Relaxed structures from a DFT study of one Y atom on free-standing graphene with a divacancy rebuilt as three pentagons and three heptagons

They can include metastable forms and reference structures, such as a clean host or a free molecule. Learned potentials proposed many of the starting structures, and made any amorphous part.

A slab (C70Y, net moment 1 μB), relaxed in r2SCAN+rVV10:
71
Lattice="14.7285 0 0 -7.3642 12.7552 0 0 0 14" pbc="T T F"
C 1.498 0.021 6.11
C 14.713 0.024 6.112
C 6.067 9.148 6.146
C 8.483 9.377 6.121
C -5 10.096 6.124
C 7.174 10.051 6.087
C 6.594 11.467 6.108
C -4.93 11.568 6.089
C 3.764 0.707 6.164
C 6.217 0.712 6.187
C 8.705 0.712 6.191
C 11.248 0.72 6.187
C 2.446 1.221 6.158
C -0.753 1.302 6.182
C 4.977 1.414 6.183
C 7.451 1.417 6.191
C 9.952 1.418 6.191
C 12.468 1.501 6.192
C -0.172 2.707 6.191
C 2.367 2.661 6.177
C 4.911 2.811 6.186
C 7.391 2.835 6.19
C 9.846 2.847 6.193
C 12.248 2.902 6.199
C 1.114 3.373 6.185
C 3.62 3.433 6.183
C 6.142 3.531 6.187
C -1.275 3.598 6.198
C 8.608 3.554 6.19
C 11.03 3.598 6.196
C 1.158 4.844 6.188
C 3.626 4.865 6.184
C 6.123 4.943 6.182
C -1.268 5.001 6.197
C 8.582 4.984 6.184
C 11.011 5.026 6.194
C 2.393 5.571 6.186
C 4.862 5.602 6.181
C -2.495 5.731 6.195
C -0.026 5.65 6.193
C 7.349 5.677 6.177
C 9.782 5.74 6.186
C 2.41 7.01 6.187
C 4.862 7.022 6.176
C -0.019 7.077 6.192
C 7.339 7.102 6.165
C -2.5 7.153 6.189
C 9.76 7.179 6.179
C 3.637 7.725 6.181
C -1.244 7.814 6.189
C 1.211 7.771 6.19
C 6.088 7.752 6.163
C -3.735 7.891 6.181
C 8.522 7.896 6.167
C -1.229 9.228 6.184
C 1.234 9.201 6.19
C 3.649 9.151 6.18
C -3.737 9.322 6.172
C 4.869 9.847 6.161
C -2.458 9.95 6.173
C 0.02 9.924 6.189
C 2.472 9.907 6.187
C 5.082 11.246 6.158
C 0.08 11.344 6.189
C 2.58 11.336 6.186
C -2.396 11.358 6.171
C 1.336 12.046 6.191
C 3.874 12.034 6.179
C -3.595 12.075 6.151
C -1.15 12.055 6.184
Y 8.247 11.222 7.913

A slab (C70Y, net moment 1 μB), relaxed in r2SCAN+rVV10:
71
Lattice="14.7285 0 0 -7.3642 12.7552 0 0 0 14" pbc="T T F"
C 0 0 5.859
C 1.473 0 6.129
C 11.234 0.72 6.146
C -0.738 1.276 6.125
C -0.16 2.718 6.146
C 2.37 2.665 6.143
C 1.122 3.386 6.139
C 1.164 4.851 6.148
C 2.402 5.579 6.15
C 8.487 9.369 6.14
C 7.204 10.038 6.143
C -4.995 10.09 6.145
C 5.089 11.258 6.144
C 6.626 11.478 6.122
C 3.869 12.035 6.143
C 3.743 0.699 6.179
C 6.206 0.707 6.182
C 8.695 0.708 6.166
C 2.433 1.221 6.152
C 4.96 1.408 6.183
C 7.438 1.412 6.174
C 9.944 1.417 6.161
C 12.455 1.497 6.151
C 4.904 2.807 6.168
C 7.385 2.833 6.171
C 9.845 2.844 6.17
C 12.251 2.892 6.175
C 3.618 3.435 6.154
C 6.139 3.528 6.167
C -1.267 3.592 6.171
C 8.603 3.553 6.169
C 11.029 3.592 6.178
C 3.629 4.87 6.152
C 6.125 4.943 6.162
C -1.262 5 6.173
C 8.582 4.979 6.165
C 11.012 5.022 6.176
C 4.866 5.607 6.159
C -2.492 5.729 6.174
C -0.023 5.651 6.159
C 7.349 5.675 6.161
C 9.786 5.737 6.166
C 2.421 7.018 6.157
C 4.873 7.027 6.164
C -2.498 7.149 6.166
C -0.016 7.081 6.16
C 7.342 7.104 6.158
C 9.766 7.176 6.157
C 3.648 7.734 6.164
C -1.24 7.813 6.165
C 1.217 7.776 6.159
C 6.102 7.755 6.166
C -3.735 7.885 6.159
C 8.528 7.904 6.151
C -1.226 9.228 6.168
C 1.239 9.203 6.162
C 3.664 9.163 6.167
C 6.097 9.164 6.164
C -3.747 9.321 6.158
C -2.461 9.949 6.171
C 0.02 9.922 6.168
C 2.48 9.911 6.161
C 4.886 9.863 6.165
C -2.405 11.348 6.183
C 0.074 11.344 6.173
C 2.58 11.339 6.156
C -4.932 11.535 6.154
C -1.159 12.049 6.182
C 1.33 12.047 6.164
C -3.622 12.057 6.181
Y 7.353 12.751 8.141

A slab (C70Y, net moment 1 μB), relaxed in r2SCAN+rVV10:
71
Lattice="14.7285 0 0 -7.3642 12.7552 0 0 0 14" pbc="T T F"
C 6.092 9.157 5.904
C 4.881 9.856 5.907
C 7.2 10.058 5.938
C 5.107 11.266 5.941
C 0.023 0.043 6.045
C 3.626 4.864 6.049
C 2.397 5.574 6.049
C 4.865 5.601 6.037
C 2.415 7.015 6.039
C 4.869 7.02 6.003
C 7.343 7.101 6.038
C 3.642 7.729 6.005
C 6.098 7.742 5.991
C 3.653 9.154 5.996
C 2.475 9.911 6.047
C 6.62 11.469 5.986
C 1.488 0.012 6.069
C 3.749 0.703 6.088
C 6.21 0.712 6.101
C 8.704 0.714 6.101
C 11.25 0.726 6.082
C 2.432 1.214 6.077
C -0.737 1.296 6.067
C 4.965 1.41 6.092
C 7.444 1.416 6.101
C 9.951 1.421 6.098
C 12.479 1.5 6.073
C -0.167 2.714 6.072
C 2.365 2.659 6.068
C 4.907 2.809 6.078
C 7.389 2.835 6.093
C 9.847 2.849 6.097
C 12.255 2.899 6.083
C 1.117 3.379 6.066
C 3.616 3.432 6.065
C 6.14 3.528 6.078
C -1.269 3.599 6.078
C 8.608 3.554 6.094
C 11.033 3.596 6.091
C 1.162 4.849 6.063
C 6.124 4.943 6.058
C -1.264 5.006 6.081
C 8.585 4.982 6.085
C 11.014 5.025 6.092
C -2.492 5.735 6.089
C -0.024 5.656 6.073
C 7.351 5.675 6.063
C 9.785 5.74 6.089
C -0.017 7.083 6.077
C -2.498 7.157 6.092
C 9.764 7.182 6.085
C -1.242 7.818 6.091
C 1.216 7.776 6.061
C -3.737 7.897 6.093
C 8.53 7.908 6.06
C -1.229 9.234 6.098
C 1.237 9.205 6.071
C -3.748 9.33 6.096
C 8.496 9.379 6.052
C 0.019 9.928 6.095
C -2.46 9.954 6.102
C -4.999 10.107 6.08
C 0.075 11.346 6.102
C 2.58 11.343 6.07
C -2.405 11.355 6.102
C -4.943 11.559 6.077
C 1.335 12.049 6.096
C 3.872 12.049 6.058
C -3.62 12.064 6.092
C -1.158 12.052 6.105
Y 6.018 10.421 8.096

A slab (C70Y, net moment 1 μB), relaxed in r2SCAN+rVV10:
71
Lattice="14.7285 0 0 -7.3642 12.7552 0 0 0 14" pbc="T T F"
C 0.027 0 6.115
C 11.241 0.719 6.13
C -0.733 1.309 6.117
C 12.481 1.516 6.096
C 6.091 9.141 6.148
C 4.887 9.83 6.134
C 5.116 11.24 6.084
C 6.631 11.446 6.109
C 3.877 12.036 6.122
C 1.501 0 6.188
C 3.751 0.696 6.211
C 6.209 0.706 6.211
C 8.699 0.712 6.193
C 2.428 1.206 6.199
C 4.963 1.403 6.212
C 7.442 1.413 6.204
C 9.939 1.426 6.181
C -0.168 2.731 6.163
C 2.362 2.653 6.191
C 4.904 2.804 6.204
C 7.387 2.83 6.203
C 9.843 2.847 6.184
C 12.252 2.926 6.159
C 1.118 3.382 6.181
C 3.614 3.426 6.195
C 6.136 3.523 6.203
C -1.272 3.614 6.17
C 8.604 3.551 6.195
C 11.031 3.605 6.179
C 1.161 4.852 6.185
C 3.626 4.859 6.187
C 6.122 4.936 6.194
C -1.266 5.019 6.19
C 8.582 4.981 6.197
C 11.012 5.033 6.192
C 2.397 5.574 6.183
C 4.863 5.593 6.185
C -2.495 5.742 6.195
C -0.023 5.66 6.19
C 7.349 5.67 6.194
C 9.782 5.743 6.197
C 2.418 7.013 6.176
C 4.869 7.014 6.172
C -0.015 7.086 6.191
C 7.341 7.096 6.185
C -2.501 7.162 6.199
C 9.762 7.182 6.196
C 3.648 7.723 6.165
C 6.098 7.737 6.17
C -1.243 7.82 6.198
C 1.217 7.775 6.181
C -3.739 7.896 6.199
C 8.525 7.904 6.187
C -1.228 9.233 6.2
C 1.24 9.205 6.178
C 3.667 9.15 6.151
C -3.75 9.329 6.2
C 8.482 9.374 6.179
C 0.022 9.925 6.193
C 2.479 9.908 6.162
C -2.46 9.952 6.205
C 7.196 10.026 6.153
C -5.003 10.103 6.193
C 0.078 11.343 6.198
C 2.575 11.33 6.169
C -2.402 11.352 6.211
C -4.936 11.55 6.2
C 1.335 12.044 6.188
C -3.613 12.06 6.211
C -1.156 12.05 6.209
Y 5.589 12.749 7.916

A slab (C70), relaxed in r2SCAN+rVV10:
70
Lattice="14.7285 0 0 -7.3642 12.7552 0 0 0 14" pbc="T T F"
C 1.49 0.003 7.002
C 14.726 -0.001 7.004
C 3.749 0.696 6.985
C 6.208 0.705 6.975
C 8.702 0.712 6.978
C 11.252 0.721 6.992
C 2.419 1.2 6.991
C -0.746 1.294 7.005
C 4.958 1.404 6.972
C 7.443 1.413 6.967
C 9.95 1.419 6.979
C 12.473 1.499 6.998
C -0.174 2.697 7.014
C 2.357 2.653 6.993
C 4.902 2.807 6.967
C 7.387 2.832 6.958
C 9.844 2.845 6.974
C 12.247 2.902 7.003
C 1.115 3.37 7.011
C 3.611 3.429 6.981
C 6.132 3.527 6.959
C -1.275 3.597 7.018
C 8.603 3.552 6.964
C 11.03 3.597 6.992
C 1.16 4.844 7.021
C 3.625 4.864 6.991
C 6.119 4.942 6.967
C -1.268 4.998 7.029
C 8.579 4.985 6.972
C 11.01 5.027 7.003
C 2.396 5.573 7.013
C 4.862 5.603 6.982
C -2.497 5.731 7.025
C -0.024 5.651 7.035
C 7.347 5.679 6.972
C 9.78 5.745 6.993
C 2.417 7.015 7.023
C 4.868 7.026 6.996
C -0.015 7.076 7.042
C 7.34 7.108 6.985
C -2.502 7.155 7.033
C 9.759 7.184 7.005
C 3.647 7.732 7.014
C -1.245 7.816 7.042
C 1.216 7.772 7.037
C 6.097 7.759 6.993
C -3.739 7.894 7.023
C 8.523 7.914 6.997
C -1.229 9.229 7.036
C 1.241 9.205 7.034
C 3.667 9.162 7.019
C 6.091 9.163 7.003
C -3.75 9.329 7.024
C 8.478 9.388 7.005
C -2.462 9.95 7.027
C 0.024 9.925 7.03
C 2.481 9.913 7.024
C 4.885 9.858 7.012
C -5.006 10.107 7.013
C 7.192 10.059 7.003
C 0.081 11.344 7.01
C 2.587 11.34 7.011
C 5.11 11.26 7.009
C -2.404 11.353 7.008
C 6.62 11.471 7.006
C -4.943 11.554 7.007
C 1.338 12.047 6.999
C 3.886 12.038 7.004
C -3.614 12.06 6.999
C -1.156 12.051 6.997
